Relaxed structures: Fm-3m Al(100) on P42/nmc ZrO2(100)

12 cells of Al(100) on 5 of ZrO2(100), with [02-1] along [02-1]; the film is strained by +1.1% and −2.5% in the plane and +1.0% along its normal. The learned potential PET-MAD placed the film on the substrate, for up to three pairs of terminations. DFT then relaxed up to 6 Å on each side of the interface, with the rest of the substrate held and the rest of the film rigid, and the same atoms of each slab alone.

The interface (Al72O110Zr55), relaxed in r2SCAN+rVV10:
237
Lattice="-7.1917 5.2012 0 -3.5958 -10.4024 0 0 0 44.8" pbc="T T F"
O -8.991 -4.224 6.945
O -5.395 -4.224 6.945
O -1.799 -4.224 6.945
O -5.395 0.977 6.945
O -1.799 0.977 6.945
O -5.395 -6.974 7
O -8.99 -1.773 7
O -5.395 -1.773 7
O -1.799 -1.773 7
O -5.395 3.429 7
Zr -3.596 -8.295 7.284
Zr -7.192 -3.094 7.284
Zr -3.596 -3.094 7.284
Zr -7.192 2.107 7.284
Zr -3.596 2.107 7.284
Zr -8.989 -5.644 8.55
Zr -5.393 -5.644 8.55
Zr -8.989 -0.442 8.55
Zr -5.393 -0.442 8.55
Zr -1.797 -0.442 8.55
O -3.594 -9.653 8.804
O -7.193 -7.013 8.837
O -3.597 -7.013 8.837
O -7.19 -4.452 8.804
O -3.594 -4.452 8.804
O -7.193 -1.812 8.837
O -3.597 -1.812 8.837
O -7.19 0.749 8.804
O -3.594 0.749 8.804
O -7.193 3.389 8.837
O -8.992 -6.217 10.614
O -5.396 -6.217 10.614
O -8.992 -1.016 10.614
O -5.396 -1.016 10.614
O -1.8 -1.016 10.614
O -5.393 -8.805 10.768
Zr -3.593 -7.856 10.771
O -8.989 -3.604 10.768
O -5.393 -3.604 10.768
O -1.797 -3.604 10.768
Zr -7.189 -2.655 10.771
Zr -3.593 -2.655 10.771
O -5.393 1.598 10.768
Zr -7.189 2.546 10.771
Zr -3.593 2.546 10.771
O -3.596 -9.361 12.456
O -7.192 -6.761 12.456
O -3.596 -6.761 12.456
Zr -8.99 -5.201 12.456
Zr -5.394 -5.201 12.456
Zr -1.798 -5.201 12.456
O -7.192 -4.16 12.456
O -3.596 -4.16 12.456
O -7.192 -1.56 12.456
O -3.596 -1.56 12.456
Zr -5.394 0 12.456
Zr -1.798 0 12.456
O -7.192 1.041 12.456
O -3.596 1.041 12.456
O -7.192 3.642 12.456
O -5.394 -8.843 14.254
Zr -3.596 -7.802 14.254
O -8.99 -6.242 14.254
O -5.394 -6.242 14.254
O -8.99 -3.642 14.254
O -5.394 -3.642 14.254
O -1.798 -3.642 14.254
Zr -7.192 -2.601 14.254
Zr -3.596 -2.601 14.254
O -8.99 -1.041 14.254
O -5.394 -1.041 14.254
O -1.798 -1.041 14.254
O -5.394 1.56 14.254
Zr -7.192 2.601 14.254
Zr -3.596 2.601 14.254
O -3.596 -9.361 16.052
O -7.192 -6.761 16.052
O -3.596 -6.761 16.052
Zr -8.99 -5.201 16.052
Zr -5.394 -5.201 16.052
Zr -1.798 -5.201 16.052
O -7.192 -4.16 16.052
O -3.596 -4.16 16.052
O -7.192 -1.56 16.052
O -3.596 -1.56 16.052
Zr -5.394 0 16.052
Zr -1.798 0 16.052
O -7.192 1.041 16.052
O -3.596 1.041 16.052
O -7.192 3.642 16.052
O -5.394 -8.843 17.849
Zr -3.596 -7.802 17.849
O -8.99 -6.242 17.849
O -5.394 -6.242 17.849
O -8.99 -3.642 17.849
O -5.394 -3.642 17.849
O -1.798 -3.642 17.849
Zr -7.192 -2.601 17.849
Zr -3.596 -2.601 17.849
O -8.99 -1.041 17.849
O -5.394 -1.041 17.849
O -1.798 -1.041 17.849
O -5.394 1.56 17.849
Zr -7.192 2.601 17.849
Zr -3.596 2.601 17.849
O -3.596 -9.361 19.647
O -7.192 -6.761 19.647
O -3.596 -6.761 19.647
Zr -8.99 -5.201 19.647
Zr -5.394 -5.201 19.647
Zr -1.798 -5.201 19.647
O -7.192 -4.16 19.647
O -3.596 -4.16 19.647
O -7.192 -1.56 19.647
O -3.596 -1.56 19.647
Zr -5.394 0 19.647
Zr -1.798 0 19.647
O -7.192 1.041 19.647
O -3.596 1.041 19.647
O -7.192 3.642 19.647
O -5.375 -6.291 21.38
Zr -7.179 -2.569 21.426
Zr -3.614 -2.571 21.433
O -5.376 -1.063 21.402
O -5.402 1.571 21.393
Zr -3.581 2.531 21.388
O -5.365 -8.857 21.468
Zr -3.561 -7.803 21.46
O -9.092 -6.228 21.475
O -5.41 -3.691 21.486
O -8.919 -3.644 21.47
O -1.866 -3.626 21.51
O -9.018 -1.025 21.467
O -1.764 -1.025 21.454
Zr -7.23 2.637 21.506
O -7.177 -6.719 23.102
O -7.166 1.046 23.142
O -3.716 -6.707 23.238
Zr -5.428 -5.323 23.166
O -7.129 -1.522 23.19
O -3.595 -1.533 23.204
Zr -5.421 -0.026 23.206
O -3.626 1.054 23.204
O -3.469 -9.32 23.252
Zr -8.95 -5.234 23.279
Zr -1.825 -5.157 23.339
Zr -1.772 0.014 23.355
O -7.265 3.701 23.38
O -7.136 -4.108 23.518
O -3.773 -4.134 23.503
O -5.322 -8.754 24.745
O -1.73 -3.573 24.811
O -8.968 -1.271 24.891
Zr -3.534 2.552 24.864
Zr -3.502 -7.804 25.034
O -8.818 -6.362 25.035
Zr -3.546 -2.605 25
Zr -7.263 -2.508 25.018
O -5.458 -1.113 25.021
O -5.383 1.437 25.017
O -5.603 -6.157 25.083
Zr -7.135 2.567 25.143
O -2.149 -0.957 25.209
O -9.017 -3.812 25.327
O -5.421 -3.49 25.965
Al -5.21 0.121 26.404
Al -8.66 -5.24 26.51
Al -5.825 -5.237 26.639
Al -2.57 -0.371 26.952
Al -3.418 -5.976 27.741
Al -5.191 -2.505 27.657
Al -7.207 4.023 27.701
Al -4.305 -8.734 27.826
Al -7.025 -7.902 27.819
Al -2.478 -3.165 27.844
Al -7.847 -1.57 27.82
Al -7.103 1.15 27.905
Al -7.97 -5.937 29.584
Al -4.363 -4.186 29.649
Al -5.274 -6.766 29.665
Al -7.041 -3.397 29.65
Al -9.713 -2.491 29.711
Al -3.457 -1.551 29.746
Al -6.098 -0.726 29.725
Al -8.863 0.147 29.738
Al -5.238 1.848 29.742
Al -2.546 0.945 29.783
Al -10.631 -5.042 29.911
Al -7.979 2.765 29.906
Al -7.027 -7.648 31.746
Al -3.454 -5.939 31.743
Al -6.142 -5.07 31.716
Al -5.253 -2.466 31.726
Al -7.926 -1.604 31.743
Al -4.362 -8.497 31.775
Al -8.806 -4.2 31.75
Al -2.6 -3.339 31.768
Al -1.671 -0.724 31.811
Al -4.364 0.152 31.775
Al -7.061 0.988 31.777
Al -6.094 3.587 31.768
Al -5.246 -6.795 33.772
Al -7.942 -5.929 33.772
Al -10.639 -5.062 33.772
Al -4.347 -4.195 33.772
Al -7.044 -3.328 33.772
Al -9.741 -2.461 33.772
Al -3.448 -1.594 33.772
Al -6.145 -0.727 33.772
Al -8.841 0.14 33.772
Al -2.549 1.006 33.772
Al -5.246 1.873 33.772
Al -7.942 2.74 33.772
Al -4.348 -8.53 35.799
Al -7.045 -7.663 35.799
Al -3.449 -5.93 35.799
Al -6.146 -5.063 35.799
Al -8.843 -4.196 35.799
Al -2.55 -3.329 35.799
Al -5.247 -2.462 35.799
Al -7.944 -1.595 35.799
Al -1.651 -0.729 35.799
Al -4.348 0.138 35.799
Al -7.045 1.005 35.799
Al -6.146 3.606 35.799
Al -5.245 -6.797 37.841
Al -7.942 -5.931 37.841
Al -10.638 -5.064 37.841
Al -4.346 -4.197 37.841
Al -7.043 -3.33 37.841
Al -9.74 -2.463 37.841
Al -3.447 -1.596 37.841
Al -6.144 -0.729 37.841
Al -8.841 0.137 37.841
Al -2.548 1.004 37.841
Al -5.245 1.871 37.841
Al -7.942 2.738 37.841

The strained slab of Fm-3m Al(100) alone (Al72), relaxed in r2SCAN+rVV10:
72
Lattice="-7.1917 5.2012 0 -3.5958 -10.4024 0 0 0 24" pbc="T T F"
Al -4.421 -8.531 6.917
Al -7.117 -7.664 6.917
Al -3.522 -5.93 6.917
Al -6.219 -5.063 6.917
Al -8.915 -4.197 6.917
Al -2.623 -3.33 6.917
Al -5.32 -2.463 6.917
Al -8.017 -1.596 6.917
Al -1.724 -0.729 6.917
Al -4.421 0.138 6.917
Al -7.117 1.005 6.917
Al -6.219 3.605 6.917
Al -5.322 -6.797 8.959
Al -8.019 -5.93 8.959
Al -10.716 -5.063 8.959
Al -4.423 -4.197 8.959
Al -7.12 -3.33 8.959
Al -9.816 -2.463 8.959
Al -3.524 -1.596 8.959
Al -6.221 -0.729 8.959
Al -8.918 0.138 8.959
Al -2.625 1.005 8.959
Al -5.322 1.871 8.959
Al -8.019 2.738 8.959
Al -4.423 -8.531 10.985
Al -7.12 -7.665 10.985
Al -3.524 -5.931 10.985
Al -6.221 -5.064 10.985
Al -8.918 -4.197 10.985
Al -2.625 -3.33 10.985
Al -5.322 -2.463 10.985
Al -8.019 -1.596 10.985
Al -1.726 -0.73 10.985
Al -4.423 0.137 10.985
Al -7.12 1.004 10.985
Al -6.221 3.605 10.985
Al -5.321 -6.797 13.014
Al -8.018 -5.93 13.014
Al -10.715 -5.063 13.014
Al -4.422 -4.197 13.014
Al -7.119 -3.33 13.014
Al -9.816 -2.463 13.014
Al -3.523 -1.596 13.014
Al -6.22 -0.729 13.014
Al -8.917 0.138 13.014
Al -2.624 1.005 13.014
Al -5.321 1.872 13.014
Al -8.018 2.738 13.014
Al -4.423 -8.532 15.041
Al -7.12 -7.665 15.041
Al -3.524 -5.931 15.041
Al -6.221 -5.065 15.041
Al -8.918 -4.198 15.041
Al -2.626 -3.331 15.041
Al -5.322 -2.464 15.041
Al -8.019 -1.597 15.041
Al -1.726 -0.73 15.041
Al -4.423 0.137 15.041
Al -7.12 1.004 15.041
Al -6.221 3.604 15.041
Al -5.32 -6.799 17.083
Al -8.017 -5.932 17.083
Al -10.714 -5.065 17.083
Al -4.421 -4.199 17.083
Al -7.118 -3.332 17.083
Al -9.815 -2.465 17.083
Al -3.522 -1.598 17.083
Al -6.219 -0.731 17.083
Al -8.916 0.136 17.083
Al -2.623 1.003 17.083
Al -5.32 1.869 17.083
Al -8.017 2.736 17.083
